Relaxed crystal structures

Sr3Si9B36C (R3m), relaxed in r2SCAN:
{"group": "R3m", "cell": {"a": 10.222, "c": 16.726}, "sites": [["Sr", "9b", 0.1674, 0.8326, 0], ["Si", "3a", 0, 0, 0.0971], ["Si", "3a", 0, 0, 0.2377], ["Si", "3a", 0, 0, 0.6215], ["Si", "9b", 0.1348, 0.8652, 0.2698], ["Si", "9b", 0.1994, 0.8006, 0.7279], ["B", "9b", 0.0966, 0.9034, 0.5628], ["B", "9b", 0.1482, 0.8518, 0.3969], ["B", "9b", 0.1898, 0.8102, 0.601], ["B", "9b", 0.2478, 0.7522, 0.437], ["B", "18c", 0.0022, 0.1752, 0.8634], ["B", "18c", 0.0104, 0.303, 0.5487], ["B", "18c", 0.0467, 0.3722, 0.4485], ["B", "18c", 0.1557, 0.4893, 0.1365], ["C", "3a", 0, 0, 0.7324]]}

Ca3Si9B36C (R3m), relaxed in r2SCAN:
{"group": "R3m", "cell": {"a": 10.146, "c": 16.558}, "sites": [["Ca", "9b", 0.1672, 0.8328, 0], ["Si", "3a", 0, 0, 0.097], ["Si", "3a", 0, 0, 0.2389], ["Si", "3a", 0, 0, 0.6218], ["Si", "9b", 0.1335, 0.8665, 0.2712], ["Si", "9b", 0.2009, 0.7991, 0.7272], ["B", "9b", 0.0968, 0.9032, 0.5633], ["B", "9b", 0.1478, 0.8522, 0.3966], ["B", "9b", 0.1901, 0.8099, 0.6018], ["B", "9b", 0.2476, 0.7524, 0.4368], ["B", "18c", 0.0028, 0.1759, 0.8644], ["B", "18c", 0.0095, 0.3035, 0.5496], ["B", "18c", 0.0451, 0.3715, 0.4482], ["B", "18c", 0.1557, 0.4884, 0.1358], ["C", "3a", 0, 0, 0.7327]]}

Mg3Ge9B36C (R3m), relaxed in r2SCAN:
{"group": "R3m", "cell": {"a": 10.163, "c": 16.712}, "sites": [["Mg", "9b", 0.1609, 0.8391, 0], ["Ge", "3a", 0, 0, 0.1081], ["Ge", "3a", 0, 0, 0.2529], ["Ge", "3a", 0, 0, 0.6323], ["Ge", "9b", 0.134, 0.866, 0.2863], ["Ge", "9b", 0.2008, 0.7992, 0.7355], ["B", "9b", 0.0975, 0.9025, 0.5722], ["B", "9b", 0.1491, 0.8509, 0.4101], ["B", "9b", 0.1895, 0.8105, 0.6105], ["B", "9b", 0.2478, 0.7522, 0.4492], ["B", "18c", 0.0031, 0.1763, 0.8759], ["B", "18c", 0.0099, 0.3033, 0.5593], ["B", "18c", 0.046, 0.3718, 0.46], ["B", "18c", 0.1555, 0.4875, 0.1454], ["C", "3a", 0, 0, 0.7466]]}

Ca3Ge9B36C (R3m), relaxed in r2SCAN:
{"group": "R3m", "cell": {"a": 10.228, "c": 16.836}, "sites": [["Ca", "9b", 0.1671, 0.8329, 0], ["Ge", "3a", 0, 0, 0.0965], ["Ge", "3a", 0, 0, 0.2402], ["Ge", "3a", 0, 0, 0.6214], ["Ge", "9b", 0.1354, 0.8646, 0.273], ["Ge", "9b", 0.199, 0.801, 0.7256], ["B", "9b", 0.0974, 0.9026, 0.5613], ["B", "9b", 0.1488, 0.8512, 0.3991], ["B", "9b", 0.1896, 0.8104, 0.5995], ["B", "9b", 0.2479, 0.7521, 0.4388], ["B", "18c", 0.0028, 0.1758, 0.8645], ["B", "18c", 0.0114, 0.3038, 0.5484], ["B", "18c", 0.0473, 0.3721, 0.4494], ["B", "18c", 0.1552, 0.4882, 0.1358], ["C", "3a", 0, 0, 0.7356]]}

Mg3Ge9B36C (R3m), relaxed in HSEsol:
{"group": "R3m", "cell": {"a": 10.111, "c": 16.61}, "sites": [["Mg", "9b", 0.1612, 0.8388, 0.0018], ["Ge", "3a", 0, 0, 0.1096], ["Ge", "3a", 0, 0, 0.2546], ["Ge", "3a", 0, 0, 0.634], ["Ge", "9b", 0.1344, 0.8656, 0.2877], ["Ge", "9b", 0.2006, 0.7994, 0.737], ["B", "9b", 0.0974, 0.9026, 0.5735], ["B", "9b", 0.1492, 0.8508, 0.4115], ["B", "9b", 0.1895, 0.8105, 0.6121], ["B", "9b", 0.2478, 0.7522, 0.4506], ["B", "18c", 0.0029, 0.1762, 0.8773], ["B", "18c", 0.0099, 0.3033, 0.5608], ["B", "18c", 0.046, 0.3719, 0.4615], ["B", "18c", 0.1554, 0.4875, 0.1468], ["C", "3a", 0, 0, 0.7482]]}

Mg3Ge9B36C (R3m), relaxed in PBEsol:
{"group": "R3m", "cell": {"a": 10.144, "c": 16.67}, "sites": [["Mg", "9b", 0.1625, 0.8375, 0], ["Ge", "3a", 0, 0, 0.1054], ["Ge", "3a", 0, 0, 0.2508], ["Ge", "3a", 0, 0, 0.63], ["Ge", "9b", 0.1347, 0.8653, 0.2837], ["Ge", "9b", 0.2004, 0.7996, 0.7326], ["B", "9b", 0.0973, 0.9027, 0.5692], ["B", "9b", 0.1493, 0.8507, 0.4076], ["B", "9b", 0.1893, 0.8107, 0.6079], ["B", "9b", 0.2478, 0.7522, 0.4467], ["B", "18c", 0.0031, 0.1763, 0.8735], ["B", "18c", 0.01, 0.3032, 0.5567], ["B", "18c", 0.0462, 0.3721, 0.4575], ["B", "18c", 0.1554, 0.4874, 0.1426], ["C", "3a", 0, 0, 0.7444]]}

Be3Si9B36C (R3m), relaxed in r2SCAN:
{"group": "R3m", "cell": {"a": 10.011, "c": 16.629}, "sites": [["Be", "9b", 0.1915, 0.8085, 0.96], ["Si", "3a", 0, 0, 0.1981], ["Si", "3a", 0, 0, 0.3425], ["Si", "3a", 0, 0, 0.724], ["Si", "9b", 0.1317, 0.8683, 0.3778], ["Si", "9b", 0.204, 0.796, 0.8228], ["B", "9b", 0.0966, 0.9034, 0.6643], ["B", "9b", 0.1463, 0.8537, 0.4988], ["B", "9b", 0.1902, 0.8098, 0.7023], ["B", "9b", 0.2468, 0.7532, 0.5375], ["B", "18c", 0.0018, 0.175, 0.9656], ["B", "18c", 0.0076, 0.3039, 0.651], ["B", "18c", 0.0421, 0.3699, 0.548], ["B", "18c", 0.1573, 0.4882, 0.2364], ["C", "3a", 0, 0, 0.8342]]}

Mg3Si9B36C (R3m), relaxed in r2SCAN:
{"group": "R3m", "cell": {"a": 10.169, "c": 16.798}, "sites": [["Mg", "9b", 0.2087, 0.7913, 0.96], ["Si", "3a", 0, 0, 0.1863], ["Si", "3a", 0, 0, 0.3629], ["Si", "3a", 0, 0, 0.7153], ["Si", "9b", 0.1395, 0.8605, 0.3731], ["Si", "9b", 0.2011, 0.7989, 0.8123], ["B", "9b", 0.0959, 0.9041, 0.6549], ["B", "9b", 0.1488, 0.8512, 0.4923], ["B", "9b", 0.19, 0.81, 0.6927], ["B", "9b", 0.2475, 0.7525, 0.5306], ["B", "18c", 0.001, 0.1734, 0.9571], ["B", "18c", 0.0111, 0.3009, 0.6419], ["B", "18c", 0.0441, 0.3707, 0.5397], ["B", "18c", 0.1574, 0.4888, 0.2274], ["C", "3a", 0, 0, 0.8258]]}
